Relaxed structures from a DFT study of F on O's site in amorphous In-Ga-Zn oxide (In:Ga:Zn = 5:1:3)

They can include metastable forms and reference structures, such as a clean host or a free molecule. Learned potentials proposed many of the starting structures, and made any amorphous part.

A periodic cell (FGa8In40O95Zn24, charge +1), relaxed in r2SCAN:
168
Lattice="12.8931 0 0 0 12.8931 0 0 0 12.8931" pbc="T T T"
O 4.156 10.041 0.133
O 7.196 10.895 0.088
O 7.656 3.135 0.151
Zn 9.255 1.96 0.367
O 5.809 7.864 0.437
O 11.991 8.39 0.477
In 1.415 4.747 0.709
In 6.258 1.654 0.898
O 4.291 2.644 0.958
O 12.408 2.974 1.025
O 3.276 5.835 0.977
O 8.921 8.481 0.95
In 3.775 7.871 1.207
O 8.261 0.646 1.395
Zn 0.543 7.708 1.441
O 9.59 5.618 1.543
Zn 1.017 11.78 1.581
O 6.16 5.365 1.711
O 12.674 5.809 1.662
In 10.837 9.795 1.699
Zn 4.505 11.227 1.663
Zn 7.099 8.81 1.768
O 5.485 12.86 1.827
In 7.966 4.24 1.944
O 1.25 0.772 2.002
Zn 2.848 1.829 2.021
O 9.667 2.894 2.09
In 7.494 11.688 2.078
In 4.328 4.4 2.204
In 11.188 4.357 2.319
Ga 9.377 7.24 2.289
Ga 12.576 1.677 2.372
O 2.266 3.698 2.359
O 2.018 8.078 2.521
O 2.736 11.189 2.544
O 5.992 10.198 2.561
O 12.603 10.704 2.551
O 11.276 0.454 2.751
O 9.261 10.662 2.798
O 6.469 2.728 2.912
O 4.675 7.838 3.13
O 10.728 8.077 3.218
In 9.263 1.144 3.334
O 7.863 7.728 3.265
In 6.208 6.484 3.637
Zn 5.681 0.88 3.726
O 3.755 1.433 3.744
O 12.431 2.994 3.709
In 1.466 9.815 3.706
Zn 1.204 4.071 3.875
O 7.767 5.055 3.939
O 7.385 12.888 3.928
O 4.448 5.29 4.177
O 10.747 5.328 4.215
In 2.899 7.011 4.249
In 2.912 12.449 4.247
In 11.68 11.916 4.318
Zn 9.353 9.325 4.351
In 5.188 9.58 4.441
In 12.177 6.831 4.469
O 1.156 5.828 4.579
O 0.335 8.554 4.808
In 7.105 3.267 4.914
O 3.129 9.09 4.939
O 1.038 11.601 4.858
O 9.086 2.545 4.971
O 9.789 12.827 5.03
Zn 8.928 6.049 5.089
O 4.609 11.509 5.058
O 7.346 9.943 5.168
O 10.81 10.264 5.29
Zn 10.389 3.896 5.504
Zn 0.013 2.337 5.649
O 1.694 3.239 5.606
In 8.002 11.851 5.636
In 3.627 2.352 5.707
O 5.946 7.628 5.661
O 5.748 1.862 5.779
O 12.232 0.555 5.887
O 8.934 7.791 5.969
O 2.892 0.459 6.204
O 6.684 4.64 6.43
O 3.089 6.671 6.393
Ga 7.334 8.613 6.448
In 5.009 5.872 6.524
In 12.176 9.238 6.461
Zn 1.987 4.996 6.592
O 11.817 7.052 6.587
In 10.244 1.101 6.724
O 9.46 5.086 6.781
Zn 2.845 8.614 6.805
O 11.475 2.979 6.85
In 0.996 12.528 6.866
O 3.855 3.993 6.974
In 4.255 11.812 7.153
O 6.473 12.103 7.17
O 9.169 11.868 7.492
O 12.537 11.046 7.607
In 6.47 1.302 7.738
O 8.529 1.997 7.713
In 9.949 7.034 7.705
O 1.128 8.659 7.699
O 4.327 9.648 7.654
In 7.953 4.319 8.045
Zn 11.885 4.237 8.208
O 0.856 5.115 8.21
O 7.38 9.241 8.181
O 2.346 11.554 8.175
O 1.101 1.212 8.357
O 10.92 8.85 8.365
In 0.01 7.05 8.484
O 4.588 0.613 8.551
O 5.2 5.738 8.645
In 10.688 10.939 8.578
Ga 4.627 3.975 8.654
In 7.597 11.282 8.832
O 10.935 0.728 8.906
O 6.244 3.143 8.97
O 8.351 6.344 8.991
Zn 2.846 1.228 9.12
O 11.19 5.822 9.065
In 1.032 10.217 9.129
Ga 12.565 1.441 9.385
Ga 4.31 9.475 9.423
Zn 7.248 7.838 9.569
O 7.231 0.332 9.68
O 3.262 3.265 9.674
In 9.054 1.422 9.751
O 12.522 3.229 9.905
O 8.732 3.571 9.997
F 5.52 10.906 10.12
In 1.503 4.454 10.168
O 2.613 6.313 10.231
O 9.383 11.486 10.245
Zn 4.524 6.333 10.343
O 0.323 8.236 10.288
O 5.259 8.196 10.341
O 12.167 10.799 10.312
Zn 5.33 0.513 10.398
O 2.769 9.831 10.37
In 9.688 5.446 10.585
O 3.287 0.811 11.061
In 6.921 3.732 11.143
O 7.822 8.969 11.076
O 12.781 0.802 11.216
Ga 1.521 7.264 11.317
In 11.56 9.03 11.392
In 11.124 12.32 11.409
O 5.098 4.782 11.518
O 10.401 7.293 11.462
O 5.772 1.907 11.648
Zn 1.67 0.17 11.692
O 10.167 1.361 11.666
O 7.757 5.816 11.713
In 3.826 2.86 11.776
In 11.927 2.829 11.918
O 0.521 5.818 11.889
Zn 8.732 10.561 11.911
O 1.783 3.391 12.021
In 5.974 9.502 12.005
O 10.781 4.515 12.106
Zn 8.594 7.531 12.219
Ga 2.528 10.06 12.183
O 10.588 10.687 12.614
O 1.388 11.41 12.591
O 2.074 8.319 12.711
Zn 6.085 6.014 12.774
Zn 11.583 6.22 12.752

A periodic cell (FGa8In40O95Zn24, charge +1), relaxed in HSE06:
168
Lattice="12.8931 0 0 0 12.8931 0 0 0 12.8931" pbc="T T T"
O 4.16 10.039 0.134
O 7.201 10.842 0.129
O 7.647 3.134 0.167
Zn 9.237 1.944 0.38
O 5.797 7.861 0.448
O 12.013 8.445 0.5
In 1.418 4.748 0.692
In 6.254 1.666 0.911
O 8.938 8.473 0.95
O 4.302 2.66 0.968
O 12.356 2.968 0.988
O 3.254 5.857 0.978
In 3.768 7.881 1.21
O 8.256 0.641 1.416
Zn 0.543 7.684 1.44
O 9.58 5.603 1.568
O 12.66 5.791 1.611
Zn 1.03 11.785 1.599
O 6.156 5.34 1.709
In 10.848 9.812 1.709
Zn 4.511 11.225 1.671
Zn 7.114 8.833 1.767
O 5.495 12.866 1.823
O 1.232 0.801 1.902
Zn 2.849 1.833 2.041
In 7.966 4.227 1.965
O 9.665 2.892 2.096
In 7.491 11.692 2.095
In 4.301 4.431 2.176
Ga 12.565 1.681 2.333
O 2.261 3.707 2.341
In 11.18 4.354 2.324
Ga 9.378 7.24 2.284
O 2.015 8.102 2.516
O 5.99 10.206 2.588
O 12.601 10.726 2.573
O 2.743 11.202 2.574
O 11.277 0.471 2.783
O 9.256 10.651 2.781
O 6.499 2.705 2.926
O 4.668 7.843 3.126
O 7.85 7.708 3.245
O 10.722 8.072 3.222
In 9.257 1.151 3.349
In 6.194 6.485 3.608
Zn 5.697 0.898 3.719
O 12.449 2.996 3.674
In 1.457 9.819 3.715
O 3.742 1.401 3.759
Zn 1.213 4.082 3.87
O 7.736 5.058 3.942
O 7.393 12.876 3.939
O 4.436 5.307 4.142
O 10.754 5.325 4.217
In 2.892 7.019 4.238
Zn 9.37 9.342 4.349
In 11.688 11.937 4.335
In 2.941 12.416 4.292
In 5.186 9.563 4.448
O 1.147 5.855 4.523
In 12.17 6.833 4.481
O 0.313 8.564 4.8
In 7.094 3.273 4.921
O 3.119 9.077 4.935
O 1.052 11.606 4.868
O 9.059 2.559 4.952
Zn 8.915 6.057 5.07
O 4.605 11.465 5.109
O 9.79 12.852 5.054
O 7.371 9.957 5.174
O 10.83 10.282 5.284
Zn 10.357 3.896 5.514
Zn 12.888 2.345 5.615
O 1.693 3.242 5.598
In 8.013 11.86 5.645
In 3.617 2.335 5.709
O 5.946 7.644 5.659
O 5.739 1.873 5.783
O 12.248 0.553 5.904
O 8.929 7.789 5.969
O 2.901 0.453 6.226
O 6.66 4.639 6.43
O 3.092 6.657 6.372
Ga 7.341 8.627 6.442
In 5.007 5.882 6.511
In 12.175 9.238 6.455
Zn 2.007 4.979 6.615
O 11.818 7.045 6.58
In 10.263 1.094 6.749
O 11.471 2.983 6.839
O 9.42 5.089 6.771
Zn 2.843 8.607 6.806
In 0.999 12.516 6.876
O 3.856 3.98 6.959
In 4.257 11.797 7.182
O 6.49 12.118 7.174
O 9.193 11.85 7.494
O 12.529 11.035 7.615
In 6.468 1.303 7.732
O 8.53 1.986 7.702
In 9.948 7.016 7.677
O 1.115 8.645 7.7
O 4.319 9.641 7.68
In 7.924 4.339 8.043
O 2.338 11.512 8.149
Zn 11.914 4.221 8.219
O 0.861 5.129 8.23
O 7.387 9.267 8.172
O 10.92 8.827 8.323
O 1.108 1.165 8.392
In 12.879 7.052 8.483
O 4.598 0.596 8.565
Ga 4.632 3.969 8.634
O 5.194 5.73 8.623
In 10.684 10.887 8.577
In 7.619 11.302 8.819
O 10.925 0.766 8.917
O 6.242 3.136 8.951
O 11.176 5.814 9.04
O 8.353 6.358 8.98
Zn 2.86 1.241 9.146
In 1.025 10.203 9.12
Ga 12.572 1.429 9.402
Ga 4.303 9.478 9.444
Zn 7.26 7.87 9.559
O 7.254 0.336 9.679
In 9.044 1.458 9.735
O 3.275 3.274 9.67
O 12.549 3.217 9.918
O 8.704 3.589 9.982
F 5.513 10.899 10.144
In 1.522 4.46 10.178
O 2.624 6.31 10.236
O 9.385 11.437 10.235
Zn 4.533 6.327 10.326
O 0.317 8.226 10.285
O 5.256 8.199 10.348
O 12.16 10.778 10.309
Zn 5.349 0.524 10.403
O 2.754 9.836 10.371
In 9.676 5.469 10.558
O 3.272 0.836 11.085
O 7.815 8.954 11.096
O 12.75 0.791 11.226
In 6.93 3.738 11.162
Ga 1.532 7.269 11.305
In 11.59 9.037 11.43
In 11.098 12.309 11.378
O 5.12 4.785 11.514
O 10.433 7.298 11.463
Zn 1.655 0.197 11.741
O 10.136 1.353 11.654
O 5.781 1.917 11.656
O 7.773 5.815 11.709
In 3.845 2.865 11.779
In 11.866 2.815 11.896
O 0.539 5.819 11.872
Zn 8.734 10.536 11.929
O 1.831 3.421 12.021
O 10.761 4.514 12.047
In 5.973 9.482 12.016
Zn 8.622 7.527 12.218
Ga 2.534 10.062 12.185
O 10.594 10.703 12.615
O 1.414 11.413 12.608
Zn 11.6 6.181 12.71
O 2.086 8.318 12.698
Zn 6.111 6.018 12.783

A periodic cell (FGa8In40O95Zn24, charge -1), relaxed in r2SCAN:
168
Lattice="12.8931 0 0 0 12.8931 0 0 0 12.8931" pbc="T T T"
O 7.663 3.112 0.127
O 4.068 9.986 0.231
O 7.211 10.655 0.235
O 5.753 7.891 0.285
Zn 9.248 1.945 0.387
O 11.979 8.388 0.45
In 1.537 4.88 0.689
O 9.014 8.488 0.903
In 6.21 1.638 0.971
O 4.215 2.602 0.972
O 3.411 5.826 0.957
O 12.382 2.871 1.104
In 3.767 7.901 1.204
O 8.234 0.637 1.427
Zn 0.553 7.736 1.411
O 9.565 5.628 1.496
O 6.167 5.435 1.589
O 12.71 5.793 1.605
Zn 7.091 8.895 1.58
Zn 0.983 11.798 1.642
In 10.822 9.776 1.692
Zn 4.491 11.183 1.727
In 7.939 4.271 1.875
O 5.483 12.816 1.908
Zn 2.797 1.89 2.091
O 9.646 2.903 2.093
In 7.484 11.669 2.134
In 4.429 4.336 2.225
In 11.183 4.366 2.212
O 1.257 0.743 2.3
Ga 9.362 7.251 2.254
O 2.27 3.776 2.375
Ga 12.546 1.663 2.499
O 1.975 8.028 2.594
O 5.98 10.182 2.638
O 12.57 10.695 2.57
O 2.688 11.173 2.569
O 11.244 0.429 2.8
O 6.375 2.898 2.803
O 9.283 10.671 2.842
O 7.83 7.814 3.138
O 4.619 7.862 3.111
O 10.736 8.052 3.197
In 9.245 1.139 3.358
In 6.208 6.54 3.487
In 1.457 9.788 3.731
O 3.748 1.456 3.774
O 12.416 2.993 3.801
Zn 1.183 4.096 3.888
O 7.745 5.091 3.869
Zn 5.547 0.479 3.984
O 7.411 12.858 3.979
O 10.815 5.297 4.14
O 4.489 5.268 4.173
In 2.746 12.536 4.205
In 2.943 7.025 4.283
Zn 9.403 9.292 4.331
In 11.658 11.889 4.355
In 12.194 6.833 4.476
In 5.178 9.635 4.522
O 1.184 5.843 4.641
In 7.048 3.273 4.813
O 0.254 8.599 4.83
O 9.036 2.577 4.915
O 0.987 11.56 4.888
O 4.607 11.696 4.908
Zn 9.007 5.926 5.006
O 3.132 9.138 4.965
O 9.802 12.856 5.094
O 7.312 9.911 5.298
Zn 10.467 3.814 5.402
O 5.949 7.5 5.448
O 10.761 10.281 5.352
O 1.729 3.25 5.61
Zn 0.09 2.286 5.703
In 3.644 2.369 5.734
In 8.057 11.817 5.705
O 5.732 1.885 5.753
O 9.066 7.704 5.794
O 12.268 0.52 5.935
O 2.848 0.473 6.211
Ga 7.394 8.325 6.237
O 6.768 4.588 6.418
In 5.078 5.797 6.433
O 3.172 6.708 6.42
In 12.128 9.232 6.522
Zn 2.059 5.016 6.589
O 11.845 7.038 6.606
O 9.563 5.039 6.697
In 10.283 1.086 6.79
O 11.501 2.942 6.83
Zn 2.946 8.716 6.875
In 1.007 12.44 6.916
O 3.901 4.006 7.037
In 4.287 11.885 7.112
O 6.484 12.304 7.071
O 4.628 9.728 7.293
O 9.135 11.914 7.596
O 8.58 2.039 7.734
In 9.97 6.977 7.681
O 1.172 8.62 7.675
O 12.518 11.007 7.693
In 6.451 1.422 7.764
In 8.092 4.212 7.993
O 7.175 8.301 8.024
O 2.4 11.339 8.049
Zn 11.913 4.19 8.185
O 0.892 5.02 8.168
O 10.741 8.891 8.282
O 1.132 1.106 8.411
In 0.117 6.961 8.433
O 4.577 0.655 8.563
O 5.205 5.874 8.598
Ga 5.898 9.52 8.616
In 10.64 10.953 8.662
Ga 4.626 4.132 8.779
O 10.97 0.741 8.916
O 6.244 3.25 8.975
O 8.53 6.095 8.982
In 7.5 11.494 8.967
Zn 2.883 1.39 9.107
O 11.271 5.776 9.053
In 1.052 10.138 9.162
Ga 12.601 1.421 9.423
Zn 4.166 7.055 9.647
O 7.217 0.548 9.694
O 3.213 3.361 9.686
In 9.118 1.404 9.82
Zn 7.26 7.324 9.822
O 12.55 3.211 9.916
O 2.453 6.491 9.995
O 8.769 3.5 10.08
O 5.35 8.441 10.079
In 1.471 4.552 10.216
O 0.088 8.174 10.192
O 12.111 10.788 10.351
O 9.373 11.656 10.357
Zn 5.257 0.431 10.493
In 9.783 5.348 10.591
O 2.411 9.436 10.571
F 5.207 11.413 10.943
O 3.209 0.917 11.041
O 7.809 8.912 11.049
In 6.887 3.648 11.124
O 12.806 0.779 11.243
Ga 1.543 7.565 11.184
In 11.459 9.01 11.384
O 5.059 4.632 11.467
O 7.609 5.929 11.515
O 10.375 7.223 11.46
In 11.136 12.314 11.499
Zn 1.696 0.136 11.687
O 10.245 1.377 11.74
O 5.734 1.839 11.723
In 3.806 2.883 11.796
O 0.673 5.953 11.835
In 5.85 9.575 11.854
Zn 8.683 10.497 11.894
In 12.061 2.8 11.971
O 1.702 3.424 12.054
O 10.919 4.508 12.14
Zn 8.57 7.5 12.231
Ga 2.445 10.049 12.274
Zn 5.856 6.011 12.611
O 10.541 10.674 12.644
Zn 11.714 6.259 12.666
O 1.354 11.461 12.667
O 1.97 8.282 12.853

A periodic cell (FGa8In40O95Zn24, charge -1), relaxed in HSE06:
168
Lattice="12.8931 0 0 0 12.8931 0 0 0 12.8931" pbc="T T T"
O 7.652 3.111 0.141
O 4.072 9.977 0.234
O 5.756 7.89 0.292
O 7.216 10.645 0.257
Zn 9.224 1.931 0.401
O 11.996 8.432 0.473
In 1.542 4.882 0.674
O 9.037 8.492 0.907
In 6.208 1.644 0.994
O 4.236 2.616 0.986
O 3.39 5.848 0.973
O 12.324 2.873 1.054
In 3.772 7.906 1.203
Zn 0.566 7.713 1.396
O 8.231 0.629 1.453
O 9.561 5.615 1.524
O 6.169 5.419 1.596
O 12.702 5.775 1.567
Zn 7.101 8.9 1.59
Zn 0.993 11.797 1.648
In 10.832 9.793 1.701
Zn 4.492 11.186 1.726
In 7.938 4.257 1.898
O 5.49 12.821 1.92
Zn 2.801 1.89 2.098
O 9.645 2.901 2.099
In 7.482 11.669 2.15
O 1.23 0.77 2.187
In 4.41 4.365 2.201
In 11.178 4.363 2.226
Ga 9.371 7.253 2.247
Ga 12.532 1.668 2.445
O 2.271 3.779 2.354
O 1.976 8.051 2.592
O 5.979 10.191 2.649
O 12.567 10.713 2.589
O 2.69 11.184 2.596
O 11.239 0.447 2.834
O 6.399 2.881 2.816
O 9.276 10.653 2.835
O 7.825 7.789 3.118
O 4.62 7.866 3.106
O 10.738 8.044 3.202
In 9.24 1.141 3.373
In 6.2 6.539 3.478
In 1.446 9.792 3.734
O 3.716 1.423 3.788
O 12.435 2.995 3.751
Zn 1.199 4.101 3.876
O 7.721 5.09 3.877
Zn 5.556 0.476 4.002
O 7.424 12.842 3.99
O 4.479 5.283 4.143
O 10.823 5.296 4.147
In 2.775 12.498 4.249
In 2.941 7.037 4.265
Zn 9.438 9.294 4.333
In 11.667 11.913 4.371
In 12.197 6.831 4.483
In 5.177 9.636 4.515
O 1.182 5.858 4.605
In 7.033 3.27 4.816
O 0.252 8.598 4.828
O 9.011 2.585 4.898
O 0.995 11.569 4.895
O 4.618 11.684 4.941
Zn 9.001 5.949 4.974
O 3.135 9.143 4.957
O 9.798 12.871 5.124
O 7.291 9.925 5.31
O 10.79 10.295 5.344
Zn 10.421 3.824 5.42
O 5.951 7.492 5.444
O 1.718 3.25 5.603
Zn 0.057 2.301 5.656
In 3.623 2.349 5.731
In 8.057 11.819 5.719
O 5.714 1.882 5.752
O 9.052 7.719 5.786
O 12.277 0.524 5.95
O 2.853 0.463 6.236
Ga 7.381 8.338 6.233
O 6.726 4.562 6.419
In 5.063 5.794 6.409
O 3.168 6.702 6.388
In 12.136 9.231 6.512
Zn 2.055 5.014 6.592
O 11.841 7.031 6.592
O 9.507 5.051 6.678
In 10.296 1.087 6.808
O 11.492 2.956 6.82
Zn 2.936 8.71 6.865
In 1.003 12.437 6.927
O 3.887 3.993 7.008
In 4.288 11.876 7.139
O 6.493 12.313 7.077
O 4.608 9.735 7.333
In 9.962 6.96 7.645
O 9.144 11.881 7.603
O 8.578 2.048 7.72
O 1.154 8.604 7.68
O 12.508 10.997 7.697
In 6.448 1.414 7.76
In 8.057 4.224 7.984
O 7.168 8.328 8.017
O 2.383 11.323 8.037
Zn 11.95 4.176 8.203
O 0.902 5.056 8.198
O 10.75 8.859 8.243
O 1.136 1.068 8.447
In 0.065 6.972 8.439
O 4.586 0.634 8.58
O 5.189 5.848 8.562
Ga 5.893 9.535 8.633
Ga 4.626 4.108 8.736
In 10.63 10.894 8.656
O 10.958 0.789 8.922
O 6.237 3.231 8.961
O 11.241 5.765 9.023
O 8.518 6.108 8.956
In 7.51 11.502 8.968
Zn 2.891 1.383 9.137
In 1.049 10.128 9.15
Ga 12.606 1.415 9.437
O 7.242 0.552 9.688
O 3.233 3.36 9.678
Zn 4.224 7.016 9.678
In 9.108 1.444 9.795
Zn 7.3 7.377 9.816
O 12.581 3.203 9.932
O 8.738 3.52 10.066
O 2.513 6.472 10.058
O 5.363 8.448 10.095
In 1.508 4.561 10.231
O 0.093 8.157 10.198
O 12.103 10.767 10.345
O 9.383 11.607 10.343
Zn 5.263 0.423 10.505
In 9.748 5.382 10.567
O 2.388 9.443 10.57
F 5.225 11.411 10.983
O 3.202 0.931 11.07
In 6.887 3.621 11.131
O 7.817 8.922 11.063
Ga 1.561 7.564 11.176
O 12.769 0.773 11.252
In 11.501 9.018 11.422
O 5.1 4.625 11.488
O 7.65 5.95 11.51
O 10.408 7.24 11.453
In 11.111 12.306 11.462
Zn 1.674 0.166 11.719
O 10.204 1.367 11.724
O 5.744 1.828 11.737
In 3.835 2.888 11.803
O 0.677 5.952 11.826
In 11.961 2.792 11.942
In 5.864 9.566 11.871
Zn 8.694 10.494 11.919
O 1.779 3.461 12.052
O 10.877 4.516 12.079
Zn 8.608 7.518 12.23
Ga 2.454 10.046 12.27
Zn 5.92 6.012 12.619
Zn 11.725 6.225 12.627
O 10.556 10.694 12.65
O 1.387 11.462 12.674
O 1.984 8.278 12.845
